Relaxed structures from a DFT study of the coincidence interface of tetragonal WSi2(110) with Ti-terminated TiN(111)

They can include metastable forms and reference structures, such as a clean host or a free molecule. Learned potentials proposed many of the starting structures, and made any amorphous part.

A slab (N27Si30Ti36W15), relaxed in r2SCAN with the first 18 atoms held:
108
Lattice="9.0291 0 0 4.4596 7.8509 0 0 0 29.5417" pbc="T T F"
N 1.494 0.88 22.32
N 4.504 0.88 22.32
N 7.514 0.88 22.32
N 2.981 3.497 22.32
N 5.991 3.497 22.32
N 9 3.497 22.32
N 4.467 6.114 22.32
N 7.477 6.114 22.32
N 10.487 6.114 22.32
Ti 3.005 0.008 23.542
Ti 6.015 0.008 23.542
Ti 9.025 0.008 23.542
Ti 4.492 2.625 23.542
Ti 7.501 2.625 23.542
Ti 10.511 2.625 23.542
Ti 5.978 5.242 23.542
Ti 8.988 5.242 23.542
Ti 11.998 5.242 23.542
Si 3.417 1.999 7.286
Si 7.92 1.993 7.267
Si 5.58 3.258 7.305
Si 10.091 3.264 7.276
Si 5.635 5.917 7.267
Si 10.146 5.916 7.316
Si 7.813 7.177 7.276
Si 12.317 7.179 7.308
W 1.12 0.662 7.417
W 5.637 0.657 7.445
W 3.347 4.593 7.445
W 7.862 4.586 7.457
Si 2.252 1.321 9.543
Si 4.513 0.005 9.598
Si 9.034 0.013 9.558
Si 6.754 1.312 9.58
W 4.493 2.626 9.598
W 9.005 2.628 9.588
Si 6.736 3.931 9.62
Si 11.253 3.937 9.598
Si 4.468 5.24 9.58
Si 8.978 5.236 9.602
W 6.724 6.548 9.588
W 11.224 6.543 9.635
W 1.128 0.667 11.731
W 7.819 4.561 11.84
Si 12.353 7.2 11.811
W 5.627 0.68 11.88
Si 3.379 1.977 11.852
Si 7.875 1.979 11.864
Si 5.577 3.256 11.919
Si 10.154 3.26 11.924
W 3.362 4.572 11.88
Si 5.601 5.886 11.864
Si 7.841 7.234 11.924
Si 10.065 5.869 11.962
Si 0.04 0.034 13.843
W 9.076 2.535 14.059
W 11.3 6.587 14.051
W 6.678 6.655 14.059
Si 6.784 1.282 14.194
Si 11.179 3.997 14.183
Si 4.457 5.281 14.194
Si 8.988 7.762 14.183
Si 7.284 4.25 14.29
Ti 9.002 5.25 16.182
Ti 9.019 0.005 16.305
Ti 4.52 2.641 16.271
Ti 7.498 2.635 16.329
Ti 5.985 5.234 16.329
Ti 6.037 0.019 16.378
Ti 10.496 2.653 16.359
Ti 2.99 5.255 16.378
Ti 7.481 7.831 16.359
N 3.021 1.769 17.402
N 10.489 4.379 17.447
N 8.979 6.973 17.447
N 5.985 1.774 17.499
N 9.01 1.755 17.499
N 4.49 4.343 17.499
N 7.507 4.38 17.468
N 5.967 6.983 17.499
N 11.988 6.988 17.511
Ti 1.508 0.888 18.655
Ti 4.486 0.894 18.661
Ti 7.517 0.881 18.679
Ti 2.984 3.475 18.661
Ti 5.995 3.5 18.667
Ti 8.999 3.51 18.656
Ti 4.47 6.117 18.679
Ti 7.488 6.107 18.656
Ti 10.469 6.104 18.655
N 3.008 0.01 19.908
N 6.014 0.007 19.911
N 9.03 0.011 19.906
N 4.495 2.626 19.906
N 7.503 2.628 19.913
N 10.515 2.626 19.908
N 5.982 5.241 19.913
N 8.987 5.241 19.906
N 11.997 5.242 19.911
Ti 2.993 1.753 21.176
Ti 6.004 1.752 21.171
Ti 9.015 1.756 21.165
Ti 4.48 4.37 21.171
Ti 7.491 4.371 21.171
Ti 10.504 4.37 21.167
Ti 5.971 6.987 21.165
Ti 8.979 6.99 21.167
Ti 11.984 6.985 21.179

A slab (N27Si34Ti36W17), relaxed in r2SCAN with the first 18 atoms held:
114
Lattice="9.0291 0 0 4.4596 7.8509 0 0 0 29.5417" pbc="T T F"
N 1.497 0.876 22.32
N 4.506 0.876 22.32
N 7.516 0.876 22.32
N 2.983 3.493 22.32
N 5.993 3.493 22.32
N 9.003 3.493 22.32
N 4.47 6.11 22.32
N 7.48 6.11 22.32
N 10.489 6.11 22.32
Ti 3.008 0.003 23.542
Ti 6.017 0.003 23.542
Ti 9.027 0.003 23.542
Ti 4.494 2.62 23.542
Ti 7.504 2.62 23.542
Ti 10.514 2.62 23.542
Ti 5.981 5.237 23.542
Ti 8.991 5.237 23.542
Ti 12 5.237 23.542
Si 3.279 2.05 6.316
Si 5.45 3.308 6.338
Si 5.489 5.957 6.336
Si 10.014 5.966 6.344
Si 7.665 7.218 6.336
Si 12.178 7.229 6.34
Si 7.775 2.041 6.382
Si 9.946 3.304 6.362
W 0.965 0.705 6.485
W 5.5 0.718 6.512
W 3.211 4.633 6.505
W 7.732 4.63 6.52
Si 4.377 0.068 8.624
Si 8.896 0.058 8.633
Si 2.105 1.36 8.563
Si 6.602 3.974 8.645
Si 11.109 3.993 8.623
W 6.574 6.589 8.65
Si 6.613 1.371 8.672
W 4.367 2.681 8.671
W 8.869 2.667 8.716
Si 4.341 5.279 8.655
Si 8.845 5.273 8.669
W 11.089 6.599 8.669
Si 3.137 2.168 10.74
W 1.045 0.719 10.829
Si 7.741 7.127 10.804
Si 12.165 7.254 10.846
W 5.463 0.684 10.9
W 7.745 4.626 10.901
W 3.205 4.677 10.891
Si 9.993 3.327 11.042
Si 5.463 5.887 11.025
Si 9.997 5.939 10.978
Si 7.694 2.04 11.053
Si 5.494 3.26 11.171
Si 3.444 0.791 12.596
Si 8.873 0.101 12.741
Si 8.833 5.242 13.069
W 4.453 4.399 13.233
W 11.177 6.587 13.223
W 8.825 2.674 13.295
W 6.63 6.591 13.269
W 5.61 1.737 13.617
Si 10.874 4.185 13.815
Si 6.841 4.018 14.143
Si 3.315 2.44 14.257
Si 8.975 7.31 14.281
Si 1.398 0.884 14.411
Si 4.418 6.458 14.545
Si 7.652 0.785 14.578
Ti 1.514 2.635 16.249
Ti 2.957 5.202 16.23
Ti 8.978 5.228 16.198
Ti 7.491 2.633 16.312
Ti 5.968 5.26 16.295
Ti 7.453 7.831 16.341
Ti 10.46 7.833 16.328
Ti 4.569 2.629 16.351
Ti 9.028 0.039 16.56
N 4.485 4.388 17.434
N 10.485 4.381 17.434
N 3.01 1.741 17.459
N 6.022 1.728 17.476
N 9.022 1.806 17.501
N 7.508 4.387 17.465
N 11.959 6.948 17.494
N 6.001 6.965 17.508
N 8.976 6.95 17.498
Ti 2.987 3.494 18.618
Ti 5.998 3.495 18.646
Ti 9.012 3.493 18.639
Ti 10.491 6.099 18.64
Ti 1.514 0.895 18.706
Ti 4.518 0.874 18.664
Ti 7.492 0.894 18.713
Ti 4.473 6.094 18.688
Ti 7.478 6.108 18.662
N 0.001 0.003 19.924
N 3.015 0.002 19.911
N 4.494 2.623 19.898
N 7.507 2.632 19.909
N 10.518 2.637 19.903
N 5.985 5.233 19.909
N 8.994 5.236 19.903
N 11.994 5.229 19.9
N 10.472 7.847 19.911
Ti 9.017 1.749 21.175
Ti 2.999 1.753 21.169
Ti 6.006 1.752 21.175
Ti 4.483 4.363 21.164
Ti 7.493 4.364 21.163
Ti 10.505 4.364 21.163
Ti 5.969 6.983 21.178
Ti 8.982 6.984 21.166
Ti 11.99 6.983 21.174

A slab (N27Si32Ti36W16), relaxed in r2SCAN with the first 18 atoms held:
111
Lattice="9.0291 0 0 4.4596 7.8509 0 0 0 29.5417" pbc="T T F"
N 1.497 0.876 22.32
N 4.506 0.876 22.32
N 7.516 0.876 22.32
N 2.983 3.493 22.32
N 5.993 3.493 22.32
N 9.003 3.493 22.32
N 4.47 6.11 22.32
N 7.479 6.11 22.32
N 10.489 6.11 22.32
Ti 3.008 0.004 23.542
Ti 6.017 0.004 23.542
Ti 9.027 0.004 23.542
Ti 4.494 2.621 23.542
Ti 7.504 2.621 23.542
Ti 10.514 2.621 23.542
Ti 5.981 5.238 23.542
Ti 8.99 5.238 23.542
Ti 12 5.238 23.542
Si 3.424 1.998 7.145
Si 7.935 1.994 7.138
Si 5.587 3.257 7.147
Si 10.106 3.261 7.139
Si 5.649 5.922 7.138
Si 10.162 5.92 7.13
Si 7.822 7.184 7.139
Si 12.337 7.186 7.131
W 1.137 0.667 7.288
W 5.647 0.665 7.299
W 3.363 4.589 7.299
W 7.875 4.588 7.288
Si 0.02 0.016 9.413
Si 4.53 0.018 9.435
Si 2.257 1.318 9.416
Si 6.761 1.319 9.432
Si 2.249 3.937 9.435
Si 6.754 3.936 9.417
Si 4.482 5.235 9.432
Si 8.991 5.238 9.412
W 4.505 2.627 9.485
W 9.02 2.628 9.473
W 6.735 6.552 9.473
W 11.249 6.552 9.457
W 1.149 0.673 11.7
W 5.647 0.667 11.74
Si 7.889 1.973 11.725
Si 10.15 3.282 11.725
W 3.365 4.588 11.74
W 7.861 4.58 11.702
Si 5.608 5.892 11.725
Si 10.135 5.904 11.666
Si 7.863 7.212 11.725
Si 12.361 7.2 11.659
Si 3.382 1.973 11.767
Si 5.626 3.28 11.763
Si 9.02 5.255 13.776
Si 13.477 7.849 13.759
W 9.019 2.634 13.943
W 6.741 6.548 13.943
W 11.24 6.547 13.924
W 4.506 2.627 13.997
Si 2.199 1.285 14.084
Si 6.814 1.258 14.087
Si 6.781 3.952 14.058
Si 11.258 3.97 14.065
Si 4.455 5.311 14.087
Si 9.008 7.835 14.065
Ti 0.015 0.014 16.223
Ti 8.979 5.231 16.246
Ti 3.025 0.028 16.307
Ti 6.018 0.018 16.344
Ti 1.514 2.623 16.307
Ti 7.48 2.63 16.297
Ti 2.984 5.231 16.344
Ti 5.977 5.212 16.297
Ti 4.501 2.624 16.546
N 9.018 1.755 17.449
N 5.976 6.982 17.449
N 2.982 1.74 17.521
N 6.028 1.741 17.515
N 4.487 4.389 17.515
N 7.488 4.363 17.456
N 10.505 4.364 17.456
N 8.979 6.987 17.456
N 11.994 6.986 17.457
Ti 9.006 3.501 18.628
Ti 7.488 6.109 18.628
Ti 10.483 6.106 18.643
Ti 1.508 0.882 18.658
Ti 4.504 0.859 18.701
Ti 7.514 0.877 18.66
Ti 2.967 3.499 18.701
Ti 6.014 3.505 18.702
Ti 4.469 6.108 18.66
N 9.03 0.005 19.902
N 4.496 2.622 19.928
N 7.515 2.619 19.91
N 10.505 2.617 19.909
N 5.985 5.249 19.91
N 8.989 5.237 19.892
N 12 5.249 19.91
N 7.46 7.849 19.909
N 10.487 7.849 19.91
Ti 2.995 1.748 21.182
Ti 6.009 1.748 21.181
Ti 9.016 1.75 21.161
Ti 4.484 4.369 21.181
Ti 7.494 4.367 21.167
Ti 10.502 4.366 21.167
Ti 5.971 6.982 21.161
Ti 8.98 6.982 21.167
Ti 11.989 6.983 21.167

A slab (N27Si40Ti36W20), relaxed in r2SCAN with the first 18 atoms held:
123
Lattice="9.0291 0 0 4.4596 7.8509 0 0 0 29.5417" pbc="T T F"
N 2.998 1.745 22.32
N 6.007 1.745 22.32
N 9.017 1.745 22.32
N 4.484 4.362 22.32
N 7.494 4.362 22.32
N 10.503 4.362 22.32
N 5.971 6.979 22.32
N 8.98 6.979 22.32
N 11.99 6.979 22.32
Ti 0 0 23.542
Ti 3.01 0 23.542
Ti 6.019 0 23.542
Ti 1.487 2.617 23.542
Ti 4.496 2.617 23.542
Ti 7.506 2.617 23.542
Ti 2.973 5.234 23.542
Ti 5.983 5.234 23.542
Ti 8.993 5.234 23.542
Si 3.02 1.332 4.939
Si 7.535 1.331 4.937
Si 5.192 2.596 4.937
Si 9.707 2.596 4.934
Si 5.251 5.259 4.936
Si 9.766 5.258 4.934
Si 7.423 6.523 4.939
Si 11.938 6.523 4.938
W 0.735 0.002 5.1
W 5.248 0.001 5.1
W 2.965 3.928 5.096
W 7.478 3.926 5.096
Si 6.365 0.65 7.223
Si 1.852 0.651 7.226
Si 6.362 3.277 7.218
Si 10.876 3.277 7.215
Si 4.082 4.577 7.218
Si 8.597 4.578 7.215
Si 8.592 7.204 7.226
Si 13.108 7.205 7.223
W 4.102 1.966 7.278
W 8.62 1.967 7.276
W 6.341 5.889 7.278
W 10.853 5.888 7.277
W 0.737 0 9.528
W 5.249 0.004 9.528
Si 2.983 1.309 9.526
Si 7.5 1.307 9.503
Si 5.222 2.609 9.495
Si 9.749 2.618 9.501
W 2.965 3.929 9.534
W 7.478 3.927 9.532
Si 5.221 5.246 9.496
Si 9.725 5.237 9.502
Si 7.46 6.546 9.523
Si 11.973 6.547 9.504
W 8.647 1.951 11.734
Si 6.332 3.238 11.7
Si 4.108 4.62 11.71
W 10.828 5.904 11.739
Si 1.862 0.676 11.82
Si 6.361 0.692 11.778
W 4.107 1.945 11.777
Si 1.851 3.223 11.773
Si 8.594 4.632 11.774
W 6.341 5.908 11.777
Si 4.083 7.163 11.776
Si 8.578 7.182 11.812
Si 7.466 2.628 13.772
Si 2.977 5.229 13.791
W 5.216 3.931 13.917
W 9.744 3.933 13.933
W 11.966 7.844 13.939
W 2.989 0.004 14.016
Si 9.695 1.348 14.087
Si 5.278 1.369 14.099
Si 3.004 2.636 14.077
Si 7.442 5.181 14.095
Si 5.194 6.502 14.077
Si 9.741 6.53 14.063
Ti 7.515 2.609 16.232
Ti 1.489 2.595 16.305
Ti 4.483 2.606 16.343
Ti 5.982 5.246 16.343
Ti 11.981 5.238 16.259
Ti 8.981 5.252 16.297
Ti 4.486 7.849 16.3
Ti 10.45 7.847 16.294
Ti 7.468 7.845 16.547
N 7.514 0.869 17.448
N 1.478 0.882 17.522
N 4.524 0.879 17.516
N 2.977 3.484 17.459
N 5.995 3.487 17.457
N 9.004 3.491 17.452
N 4.468 6.109 17.457
N 7.482 6.082 17.517
N 10.479 6.11 17.455
Ti 4.472 4.368 18.643
Ti 10.51 4.363 18.628
Ti 11.992 6.972 18.624
Ti 5.999 1.745 18.664
Ti 9.024 1.739 18.659
Ti 2.991 1.764 18.702
Ti 7.49 4.365 18.663
Ti 5.947 6.971 18.703
Ti 9 6.966 18.702
N 6.028 0.002 19.909
N 9.017 0.004 19.908
N 4.503 2.623 19.91
N 7.507 2.615 19.903
N 10.505 2.623 19.908
N 5.98 5.223 19.91
N 8.994 5.224 19.91
N 11.998 5.235 19.893
N 7.469 7.85 19.928
Ti 1.495 0.872 21.181
Ti 4.508 0.872 21.182
Ti 7.516 0.87 21.161
Ti 2.984 3.489 21.168
Ti 5.993 3.489 21.165
Ti 9.004 3.489 21.162
Ti 4.469 6.105 21.168
Ti 7.479 6.103 21.181
Ti 10.491 6.105 21.167

A periodic cell (N27Si48Ti36W24), relaxed in r2SCAN with the first 30 atoms held:
135
Lattice="9.0291 0 0 4.4596 7.8509 0 1.1133 0.648 23.2139" pbc="T T T"
Si 7.825 1.846 1.095
Si 5.498 3.204 1.126
Si 10.049 3.183 1.12
Si 5.467 5.898 1.095
Si 10.082 5.872 1.1
Si 7.728 7.171 1.12
W 5.538 0.608 1.244
W 3.261 4.521 1.244
W 7.775 4.529 1.186
W 1.039 0.609 1.266
Si 3.261 1.902 1.404
Si 12.291 7.157 1.425
N 1.393 0.815 20.944
N 4.409 0.815 20.946
N 2.883 3.437 20.946
N 5.903 3.439 20.941
N 8.902 3.414 20.885
N 7.362 6.06 20.885
N 10.406 6.06 20.877
N 7.416 0.818 20.951
N 4.371 6.05 20.951
Ti 8.887 5.177 21.845
Ti 4.415 2.574 22.148
Ti 7.416 2.587 22.099
Ti 10.403 2.573 22.056
Ti 5.909 5.176 22.099
Ti 11.873 5.18 22.092
Ti 7.372 7.78 22.056
Ti 10.365 7.771 22.092
Ti 13.375 7.789 22.175
Si 6.659 3.88 3.416
Si 8.892 5.179 3.411
Si 2.141 1.25 3.514
Si 6.668 1.262 3.456
W 4.418 2.575 3.49
W 8.916 2.57 3.461
Si 11.164 3.877 3.457
Si 4.387 5.18 3.456
W 6.635 6.489 3.461
W 11.133 6.484 3.492
Si 8.882 7.798 3.457
Si 13.415 7.812 3.521
W 5.546 0.603 5.743
Si 7.801 1.925 5.737
Si 10.028 3.22 5.734
W 3.26 4.53 5.743
W 7.774 4.529 5.736
Si 5.523 5.838 5.737
Si 10.022 5.837 5.744
Si 7.749 7.135 5.734
Si 12.26 7.14 5.747
W 1.033 0.605 5.754
Si 3.296 1.922 5.756
Si 5.523 3.219 5.751
Si 2.157 1.259 8.012
Si 6.656 1.258 8.02
W 4.405 2.568 8.021
W 8.919 2.566 8.013
Si 6.656 3.878 8.006
Si 11.18 3.877 8.023
Si 4.378 5.172 8.02
Si 8.884 5.174 8.001
W 6.633 6.493 8.013
W 11.146 6.491 8.003
Si 8.89 7.812 8.023
Si 13.408 7.808 8.01
Si 10.038 5.846 10.243
Si 12.253 7.135 10.236
W 1.046 0.613 10.265
W 5.544 0.608 10.296
Si 3.286 1.917 10.345
Si 7.792 1.916 10.301
Si 5.52 3.216 10.341
Si 10.044 3.219 10.3
W 3.263 4.526 10.296
W 7.761 4.521 10.267
Si 5.511 5.835 10.301
Si 7.756 7.149 10.3
Si 13.376 7.789 12.332
Si 8.917 5.194 12.353
W 8.917 2.575 12.513
W 6.64 6.487 12.513
W 11.139 6.487 12.491
W 4.403 2.567 12.57
Si 6.68 3.892 12.631
Si 11.159 3.912 12.637
Si 8.91 7.776 12.637
Si 2.096 1.224 12.657
Si 6.711 1.198 12.661
Si 4.353 5.249 12.661
Ti 8.874 5.169 14.822
Ti 13.403 7.805 14.795
Ti 7.381 2.567 14.872
Ti 10.446 2.563 14.879
Ti 5.874 5.156 14.872
Ti 11.916 5.169 14.914
Ti 7.385 7.822 14.879
Ti 10.377 7.813 14.914
Ti 4.402 2.566 15.125
N 8.918 1.693 16.02
N 7.387 4.303 16.03
N 10.407 4.305 16.025
N 5.873 6.924 16.02
N 8.88 6.928 16.025
N 11.896 6.928 16.027
N 2.884 1.682 16.093
N 5.927 1.683 16.086
N 4.387 4.328 16.086
Ti 1.406 0.822 17.238
Ti 7.415 0.818 17.246
Ti 8.907 3.44 17.19
Ti 4.37 6.049 17.246
Ti 10.384 6.048 17.202
Ti 7.387 6.052 17.19
Ti 4.405 0.798 17.281
Ti 2.866 3.442 17.281
Ti 5.916 3.447 17.281
N 8.889 5.177 18.445
N 7.415 2.548 18.485
N 10.407 2.547 18.485
N 4.401 2.565 18.525
N 5.875 5.194 18.485
N 11.912 5.196 18.486
N 7.351 7.797 18.485
N 10.398 7.797 18.486
N 13.389 7.797 18.485
Ti 8.919 1.693 19.724
Ti 7.373 4.295 19.69
Ti 10.423 4.301 19.69
Ti 5.875 6.925 19.724
Ti 8.885 6.944 19.69
Ti 11.884 6.921 19.733
Ti 2.905 1.695 19.769
Ti 5.902 1.691 19.781
Ti 4.382 4.303 19.781

A slab (N27Si48Ti36W24), relaxed in r2SCAN with the first 30 atoms held:
135
Lattice="9.0291 0 0 4.4596 7.8509 0 0 0 34.0799" pbc="T T F"
N 1.391 0.818 12.648
N 5.901 3.443 12.646
N 8.9 3.417 12.589
N 7.361 6.063 12.589
N 10.404 6.063 12.582
N 4.407 0.818 12.65
N 7.414 0.822 12.656
N 2.881 3.44 12.65
N 4.369 6.053 12.656
Ti 8.886 5.18 13.55
Ti 7.414 2.59 13.803
Ti 10.401 2.576 13.761
Ti 5.907 5.179 13.803
Ti 11.871 5.183 13.796
Ti 7.37 7.784 13.761
Ti 10.363 7.774 13.796
Ti 4.413 2.577 13.853
Ti 13.374 7.792 13.88
Si 8.937 2.498 16.014
Si 11.16 3.834 16.039
Si 6.61 3.855 16.044
Si 6.579 6.549 16.014
Si 11.193 6.523 16.018
Si 8.839 7.822 16.039
W 8.887 5.181 16.104
W 2.151 1.26 16.184
W 6.65 1.259 16.162
W 4.372 5.172 16.162
Si 4.372 2.553 16.322
Si 13.402 7.809 16.343
Ti 4.398 2.568 6.635
Ti 7.403 2.566 6.634
Ti 10.421 2.566 6.635
Ti 5.88 5.182 6.634
Ti 8.894 5.185 6.636
Ti 11.907 5.182 6.634
Ti 7.371 7.806 6.635
Ti 10.38 7.806 6.634
Ti 13.39 7.801 6.633
N 2.898 1.695 7.735
N 5.907 1.695 7.737
N 8.916 1.693 7.731
N 4.384 4.312 7.737
N 7.392 4.311 7.729
N 10.405 4.311 7.729
N 5.869 6.929 7.731
N 8.881 6.93 7.729
N 11.892 6.93 7.732
Ti 1.397 0.821 8.95
Ti 4.408 0.822 8.949
Ti 2.885 3.439 8.949
Ti 5.893 3.438 8.949
Ti 8.903 3.435 8.931
Ti 7.377 6.057 8.931
Ti 10.393 6.057 8.931
Ti 7.418 0.822 8.954
Ti 4.372 6.056 8.954
N 4.397 2.568 10.216
N 7.402 2.555 10.195
N 10.416 2.555 10.195
N 5.871 5.186 10.195
N 8.891 5.183 10.175
N 11.912 5.188 10.196
N 7.359 7.807 10.195
N 10.387 7.808 10.196
N 13.386 7.799 10.203
Ti 8.918 1.697 11.437
Ti 7.371 4.298 11.394
Ti 10.421 4.305 11.395
Ti 5.874 6.928 11.437
Ti 8.883 6.947 11.395
Ti 11.88 6.923 11.441
Ti 2.906 1.699 11.46
Ti 5.898 1.696 11.474
Ti 4.38 4.303 11.474
Si 7.77 4.531 18.335
Si 10.005 5.831 18.332
Si 1.035 0.61 18.441
Si 5.532 0.598 18.375
Si 3.251 1.901 18.433
Si 7.78 1.913 18.374
W 5.528 3.226 18.408
W 10.026 3.22 18.378
Si 3.245 4.527 18.375
Si 5.499 5.832 18.374
W 7.745 7.14 18.378
W 12.244 7.135 18.411
W 2.142 1.255 20.672
W 6.656 1.255 20.66
Si 4.4 2.569 20.674
Si 8.909 2.573 20.656
Si 6.639 3.872 20.669
Si 11.141 3.872 20.653
W 4.371 5.18 20.66
W 8.886 5.18 20.653
Si 6.631 6.488 20.656
Si 11.132 6.488 20.672
Si 8.862 7.787 20.653
Si 13.372 7.791 20.673
Si 1.02 0.602 22.942
Si 5.536 0.602 22.935
Si 3.264 1.908 22.943
Si 7.776 1.907 22.936
W 5.516 3.218 22.925
W 10.029 3.217 22.923
Si 3.251 4.528 22.935
Si 7.769 4.53 22.934
Si 5.492 5.832 22.936
Si 10.003 5.83 22.934
W 7.743 7.143 22.923
W 12.256 7.142 22.925
W 2.142 1.255 25.176
W 6.656 1.255 25.175
Si 4.398 2.568 25.227
Si 8.911 2.568 25.224
Si 6.631 3.868 25.225
Si 11.145 3.867 25.224
W 4.371 5.18 25.175
W 8.886 5.18 25.175
Si 6.627 6.493 25.224
Si 11.141 6.492 25.225
Si 8.86 7.793 25.224
Si 13.374 7.792 25.226
W 5.514 3.218 27.357
W 10.028 3.218 27.355
W 7.744 7.143 27.355
W 12.258 7.143 27.357
Si 1.055 0.622 27.51
Si 5.57 0.622 27.51
Si 3.228 1.887 27.511
Si 7.742 1.887 27.51
Si 3.285 4.548 27.51
Si 7.799 4.548 27.51
Si 5.458 5.812 27.51
Si 9.972 5.812 27.51

A slab (N27Si48Ti36W24, net moment 5.5 μB), relaxed in r2SCAN with the first 30 atoms held:
135
Lattice="9.0291 0 0 4.4596 7.8509 0 0 0 34.0799" pbc="T T F"
N 1.391 0.818 12.648
N 5.901 3.442 12.646
N 8.901 3.417 12.589
N 7.361 6.063 12.589
N 10.404 6.063 12.582
N 4.408 0.818 12.65
N 7.414 0.821 12.656
N 2.881 3.44 12.65
N 4.369 6.053 12.656
Ti 8.886 5.18 13.55
Ti 7.414 2.59 13.803
Ti 10.402 2.576 13.761
Ti 5.907 5.179 13.803
Ti 11.871 5.183 13.796
Ti 7.371 7.783 13.761
Ti 10.363 7.774 13.796
Ti 4.413 2.576 13.853
Ti 13.374 7.792 13.88
Si 8.937 2.497 16.014
Si 11.16 3.834 16.039
Si 6.61 3.855 16.044
Si 6.579 6.549 16.014
Si 11.193 6.523 16.018
Si 8.839 7.822 16.039
W 8.887 5.18 16.104
W 2.151 1.26 16.184
W 6.65 1.259 16.162
W 4.373 5.172 16.162
Si 4.372 2.553 16.322
Si 13.402 7.808 16.343
Ti 4.401 2.569 6.631
Ti 7.401 2.568 6.63
Ti 10.421 2.563 6.631
Ti 5.882 5.179 6.63
Ti 8.897 5.186 6.631
Ti 11.904 5.185 6.63
Ti 7.369 7.807 6.631
Ti 10.381 7.802 6.63
Ti 13.393 7.803 6.628
N 2.899 1.695 7.739
N 5.908 1.693 7.74
N 8.916 1.692 7.736
N 4.383 4.312 7.74
N 7.394 4.311 7.734
N 10.406 4.309 7.733
N 5.868 6.928 7.736
N 8.88 6.931 7.733
N 11.895 6.931 7.737
Ti 1.397 0.821 8.949
Ti 4.408 0.822 8.948
Ti 2.885 3.438 8.948
Ti 5.893 3.437 8.948
Ti 8.904 3.435 8.931
Ti 7.378 6.056 8.931
Ti 10.393 6.057 8.931
Ti 7.417 0.822 8.954
Ti 4.372 6.055 8.954
N 4.397 2.567 10.212
N 7.403 2.555 10.191
N 10.416 2.555 10.192
N 5.871 5.187 10.191
N 8.891 5.182 10.171
N 11.912 5.187 10.192
N 7.36 7.806 10.192
N 10.387 7.807 10.192
N 13.386 7.799 10.199
Ti 8.918 1.697 11.441
Ti 7.372 4.298 11.397
Ti 10.421 4.304 11.398
Ti 5.874 6.928 11.441
Ti 8.883 6.947 11.398
Ti 11.88 6.922 11.444
Ti 2.906 1.699 11.463
Ti 5.899 1.695 11.476
Ti 4.381 4.303 11.476
Si 7.77 4.53 18.336
Si 10.005 5.831 18.332
Si 1.035 0.61 18.441
Si 5.532 0.598 18.375
Si 3.252 1.9 18.433
Si 7.78 1.913 18.374
W 5.528 3.225 18.408
W 10.026 3.22 18.378
Si 3.245 4.527 18.375
Si 5.499 5.831 18.374
W 7.745 7.139 18.378
W 12.244 7.134 18.411
W 2.142 1.254 20.672
W 6.656 1.254 20.659
Si 4.4 2.569 20.674
Si 8.909 2.573 20.656
Si 6.639 3.872 20.669
Si 11.141 3.872 20.654
W 4.372 5.179 20.659
W 8.886 5.18 20.653
Si 6.631 6.487 20.656
Si 11.133 6.487 20.672
Si 8.863 7.787 20.654
Si 13.372 7.79 20.673
Si 1.02 0.601 22.942
Si 5.536 0.602 22.936
Si 3.264 1.907 22.943
Si 7.776 1.906 22.936
W 5.516 3.218 22.925
W 10.029 3.216 22.923
Si 3.251 4.528 22.936
Si 7.769 4.529 22.934
Si 5.492 5.831 22.936
Si 10.003 5.83 22.935
W 7.743 7.143 22.923
W 12.256 7.141 22.925
W 2.142 1.254 25.177
W 6.656 1.254 25.175
Si 4.398 2.568 25.227
Si 8.912 2.567 25.224
Si 6.631 3.867 25.225
Si 11.145 3.867 25.224
W 4.372 5.18 25.175
W 8.886 5.18 25.175
Si 6.627 6.492 25.224
Si 11.141 6.492 25.225
Si 8.861 7.792 25.224
Si 13.374 7.792 25.226
W 5.514 3.217 27.357
W 10.028 3.217 27.355
W 7.744 7.142 27.355
W 12.258 7.142 27.357
Si 1.055 0.622 27.51
Si 5.57 0.622 27.51
Si 3.228 1.887 27.511
Si 7.743 1.887 27.51
Si 3.285 4.547 27.51
Si 7.8 4.547 27.51
Si 5.458 5.812 27.51
Si 9.973 5.812 27.51
